Relaxed structures from a DFT study of these cases:
- Si in place of one Mo atom in the top plane of the stepped Mo(321) surface
- Si in place of one Mo atom 0.7 Å below the stepped Mo(321) surface
- Si in place of one Mo atom 2.3 Å below the stepped Mo(321) surface
- Si in place of one Mo atom 4.0 Å below the stepped Mo(321) surface

They can include metastable forms, forms that only their symmetry keeps from distorting, and reference structures, such as a clean host or a free molecule. Many lattices were held, and may come from another functional. Learned potentials proposed many of the starting structures, and made any amorphous part.

A slab (38 Mo and 1 Si atoms), relaxed in rev-vdW-DF2 with the first 12 atoms held:
39
Lattice="8.1806 0 0 -3.6358 6.802 0 0 0 23.6" pbc="T T F"
Mo 0.909 1.943 5.5
Mo 3.636 1.943 5.5
Mo 6.363 1.943 5.5
Mo 0 4.373 6.341
Mo 2.727 4.373 6.341
Mo 5.454 4.373 6.341
Mo 0 0 7.183
Mo 2.727 0 7.183
Mo 5.454 0 7.183
Mo -0.909 2.429 8.025
Mo 1.818 2.429 8.025
Mo 4.545 2.429 8.025
Mo -1.851 4.845 8.807
Mo 0.874 4.847 8.811
Mo 3.606 4.842 8.809
Mo 0.878 0.466 9.681
Mo 3.607 0.47 9.689
Mo 6.331 0.464 9.686
Mo -0.013 2.904 10.503
Mo 2.708 2.911 10.533
Mo 5.441 2.909 10.517
Mo -0.904 5.348 11.377
Mo 1.823 5.348 11.38
Mo 4.549 5.344 11.386
Mo 7.293 0.945 12.239
Mo 1.821 0.959 12.237
Mo 4.553 0.964 12.227
Mo 6.337 3.37 12.969
Mo 0.871 3.403 13.065
Mo 3.625 3.4 13.051
Mo 2.699 5.822 13.926
Mo 0.006 5.852 13.929
Mo -2.721 5.765 13.957
Mo -0.036 1.437 14.626
Mo 2.655 1.456 14.626
Mo 5.415 1.485 14.649
Mo 1.709 3.833 15.343
Mo 4.518 3.833 15.347
Si -0.974 3.852 15.361

A slab (38 Mo and 1 Si atoms), relaxed in rev-vdW-DF2 with the first 12 atoms held:
39
Lattice="8.1806 0 0 -3.6358 6.802 0 0 0 23.6" pbc="T T F"
Mo 0.909 1.943 5.5
Mo 3.636 1.943 5.5
Mo 6.363 1.943 5.5
Mo 0 4.373 6.341
Mo 2.727 4.373 6.341
Mo 5.454 4.373 6.341
Mo 0 0 7.183
Mo 2.727 0 7.183
Mo 5.454 0 7.183
Mo -0.909 2.429 8.025
Mo 1.818 2.429 8.025
Mo 4.545 2.429 8.025
Mo -1.85 4.85 8.807
Mo 3.6 4.85 8.814
Mo 0.878 4.851 8.814
Mo 0.885 0.462 9.671
Mo 3.607 0.466 9.696
Mo 6.339 0.473 9.678
Mo -0.016 2.921 10.508
Mo 2.711 2.914 10.513
Mo 5.435 2.914 10.515
Mo -0.905 5.347 11.389
Mo 1.829 5.339 11.394
Mo 4.559 5.333 11.382
Mo 1.806 0.98 12.239
Mo 4.55 0.968 12.223
Mo 7.274 0.95 12.175
Mo -1.795 3.367 13.034
Mo 0.912 3.399 13.041
Mo 3.645 3.406 13.05
Mo -2.735 5.83 13.935
Mo -0.032 5.82 13.945
Mo 2.719 5.863 13.945
Mo 2.67 1.42 14.622
Mo 5.41 1.465 14.607
Si -0.052 1.378 14.679
Mo 1.745 3.748 15.355
Mo -0.973 3.796 15.35
Mo 4.467 3.854 15.367

A slab (38 Mo and 1 Si atoms), relaxed in rev-vdW-DF2 with the first 12 atoms held:
39
Lattice="8.1806 0 0 -3.6358 6.802 0 0 0 23.6" pbc="T T F"
Mo 0.909 1.943 5.5
Mo 3.636 1.943 5.5
Mo 6.363 1.943 5.5
Mo 0 4.373 6.341
Mo 2.727 4.373 6.341
Mo 5.454 4.373 6.341
Mo 0 0 7.183
Mo 2.727 0 7.183
Mo 5.454 0 7.183
Mo -0.909 2.429 8.025
Mo 1.818 2.429 8.025
Mo 4.545 2.429 8.025
Mo -1.852 4.845 8.813
Mo 0.875 4.847 8.801
Mo 3.603 4.845 8.806
Mo 0.88 0.464 9.671
Mo 3.606 0.458 9.673
Mo 6.338 0.46 9.679
Mo -0.016 2.91 10.537
Mo 2.717 2.906 10.502
Mo 5.438 2.901 10.514
Mo 1.828 5.34 11.368
Mo 4.56 5.333 11.389
Mo -0.893 5.358 11.359
Mo 1.836 0.951 12.216
Mo 4.565 0.971 12.216
Mo 7.281 0.957 12.191
Si -1.797 3.406 13.005
Mo 0.93 3.394 13.021
Mo 3.63 3.389 13.014
Mo -2.744 5.813 13.899
Mo -0.027 5.776 13.924
Mo 2.697 5.814 13.927
Mo 2.624 1.425 14.629
Mo 5.362 1.416 14.592
Mo -0.108 1.486 14.565
Mo 4.566 3.814 15.272
Mo 1.786 3.814 15.398
Mo -0.85 3.876 15.378

A slab (38 Mo and 1 Si atoms), relaxed in rev-vdW-DF2 with the first 12 atoms held:
39
Lattice="8.1806 0 0 -3.6358 6.802 0 0 0 23.6" pbc="T T F"
Mo 0.909 1.943 5.5
Mo 3.636 1.943 5.5
Mo 6.363 1.943 5.5
Mo 0 4.373 6.341
Mo 2.727 4.373 6.341
Mo 5.454 4.373 6.341
Mo 0 0 7.183
Mo 2.727 0 7.183
Mo 5.454 0 7.183
Mo -0.909 2.429 8.025
Mo 1.818 2.429 8.025
Mo 4.545 2.429 8.025
Mo 0.867 4.847 8.8
Mo 3.597 4.839 8.801
Mo -1.863 4.856 8.826
Mo 6.346 0.448 9.692
Mo 0.891 0.479 9.678
Mo 3.609 0.474 9.666
Mo -0.021 2.9 10.509
Mo 2.72 2.934 10.52
Mo 5.439 2.908 10.506
Si 4.538 5.34 11.325
Mo -0.902 5.34 11.37
Mo 1.79 5.339 11.355
Mo 1.811 0.942 12.201
Mo 4.545 0.963 12.21
Mo 7.271 0.958 12.211
Mo 0.897 3.391 13.038
Mo 3.622 3.382 13.024
Mo 6.352 3.391 13.025
Mo -2.761 5.819 13.866
Mo -0.044 5.813 13.915
Mo 2.693 5.809 13.853
Mo -0.083 1.434 14.605
Mo 2.65 1.438 14.618
Mo 5.353 1.426 14.623
Mo -0.983 3.848 15.35
Mo 4.506 3.848 15.348
Mo 1.778 3.856 15.342
